Relaxed structures from a DFT study of a free-standing (-101) film of 8 cation layers cut from monoclinic (P21/c) Hf0.5Zr0.5O2; Hf and Zr in alternate planes, with 1 × (O added as a peroxide) on each face per 35 Å² cell

They can include metastable forms, forms that only their symmetry keeps from distorting, and reference structures, such as a clean host or a free molecule. Many lattices were held, and may come from another functional. Learned potentials proposed many of the starting structures, and made any amorphous part.

A film (8 Hf, 34 O and 8 Zr atoms), relaxed in r2SCAN+rVV10:
50
Lattice="5.2088 0 0 0 6.7262 0 0 0 31.6" pbc="T T F"
O 0.222 1.971 6.995
O 0.598 3.171 7.738
Hf 0.111 1.03 8.74
O 1.205 5.924 8.782
O 3.937 6.22 8.953
Zr 5.064 4.419 9.171
O 4.142 2.477 9.581
O 1.623 1.386 10.014
Zr 2.407 6.125 10.458
O 1.311 4.114 10.676
O 3.858 4.575 10.982
Hf 2.815 2.641 11.121
O 3.538 0.724 11.631
O 0.892 6.28 11.933
Hf 0.222 4.381 12.566
O 1.275 2.406 12.697
O 3.956 2.864 12.943
Zr 5.007 0.874 13.067
O 4.32 5.66 13.703
O 1.724 4.574 13.93
Zr 2.397 2.618 14.544
O 1.354 0.632 14.689
O 3.881 1.102 14.929
Hf 2.823 5.87 15.085
O 3.463 3.934 15.709
O 0.858 2.804 15.89
Hf 0.219 0.87 16.515
O 1.278 5.636 16.671
O 3.959 6.107 16.91
Zr 5.002 4.121 17.055
O 4.329 2.166 17.669
O 1.716 1.078 17.897
Zr 2.403 5.864 18.533
O 1.353 3.874 18.657
O 3.88 4.332 18.903
Hf 2.828 2.358 19.034
O 3.498 0.458 19.665
O 0.933 6.014 19.967
Hf 0.212 4.097 20.478
O 1.256 2.164 20.618
O 3.916 2.625 20.924
Zr 5.013 0.614 21.141
O 4.231 5.354 21.587
O 1.54 4.262 22.018
Zr 2.461 2.32 22.429
O 1.335 0.518 22.646
O 3.812 0.816 22.817
Hf 2.718 5.709 22.86
O 3.207 3.569 23.861
O 2.836 4.77 24.605

A film (8 Hf, 34 O and 8 Zr atoms), relaxed in r2SCAN+rVV10:
50
Lattice="5.2088 0 0 0 6.7262 0 0 0 30.8" pbc="T T F"
O 0.225 1.973 6.998
O 0.603 3.178 7.73
Hf 0.13 1.027 8.741
O 1.225 5.922 8.784
O 3.956 6.221 8.958
Zr 5.083 4.419 9.174
O 4.168 2.474 9.591
O 1.647 1.386 10.009
Zr 2.426 6.123 10.462
O 1.33 4.113 10.677
O 3.876 4.574 10.984
Hf 2.833 2.64 11.122
O 3.549 0.722 11.639
O 0.904 6.28 11.93
Hf 0.239 4.379 12.567
O 1.292 2.404 12.695
O 3.974 2.863 12.944
Zr 5.024 0.872 13.069
O 4.339 5.658 13.707
O 1.742 4.572 13.929
Zr 2.416 2.613 14.538
O 1.372 0.627 14.688
O 3.9 1.1 14.932
Hf 2.84 5.869 15.088
O 3.478 3.929 15.705
O 0.874 2.8 15.88
Hf 0.238 0.867 16.519
O 1.299 5.635 16.678
O 3.979 6.103 16.908
Zr 5.017 4.116 17.039
O 4.364 2.164 17.675
O 1.756 1.079 17.888
Zr 2.419 5.872 18.547
O 1.375 3.872 18.65
O 3.894 4.319 18.888
Hf 2.846 2.345 19.051
O 3.559 0.466 19.657
O 0.945 6.035 19.968
Hf 0.23 4.073 20.414
O 1.321 2.115 20.618
O 3.971 2.627 20.949
Zr 4.996 0.634 21.173
O 4.178 5.331 21.468
O 1.536 4.297 21.948
Zr 2.529 2.488 22.521
O 3.538 0.732 22.763
Hf 2.82 5.533 22.851
O 0.973 6.659 22.863
O 0.901 1.356 23.19
O 3.227 3.855 23.802

A film (8 Hf, 34 O and 8 Zr atoms), relaxed in r2SCAN+rVV10:
50
Lattice="5.2088 0 0 0 6.7262 0 0 0 31.2" pbc="T T F"
O 0.198 1.975 7.011
O 0.582 3.178 7.742
Hf 0.122 1.028 8.755
O 1.213 5.922 8.798
O 3.945 6.224 8.978
Zr 5.071 4.42 9.191
O 4.17 2.469 9.624
O 1.647 1.388 10.013
Zr 2.412 6.125 10.479
O 1.321 4.116 10.691
O 3.863 4.576 11.001
Hf 2.819 2.641 11.141
O 3.518 0.72 11.675
O 0.875 6.285 11.932
Hf 0.225 4.382 12.58
O 1.272 2.408 12.705
O 3.959 2.867 12.964
Zr 5.011 0.877 13.086
O 4.347 5.654 13.744
O 1.753 4.58 13.917
Zr 2.399 2.62 14.554
O 1.363 0.637 14.691
O 3.883 1.105 14.948
Hf 2.823 5.875 15.095
O 3.428 3.927 15.755
O 0.814 2.815 15.853
Hf 0.225 0.875 16.523
O 1.27 5.643 16.659
O 3.962 6.112 16.919
Zr 5.005 4.128 17.052
O 4.391 2.155 17.738
O 1.79 1.106 17.831
Zr 2.399 5.875 18.521
O 1.367 3.866 18.626
O 3.872 4.338 18.901
Hf 2.837 2.364 19.046
O 3.406 0.443 19.749
O 0.793 6.067 19.784
Hf 0.224 4.102 20.413
O 1.274 2.167 20.622
O 3.977 2.633 20.917
Zr 5.04 0.643 21.102
O 4.364 5.363 21.642
O 1.772 4.372 21.698
Zr 2.45 2.303 22.447
O 1.357 0.431 22.574
O 3.82 0.817 22.824
Hf 2.795 5.679 22.775
O 3.22 3.91 23.818
O 1.954 3.226 24.189
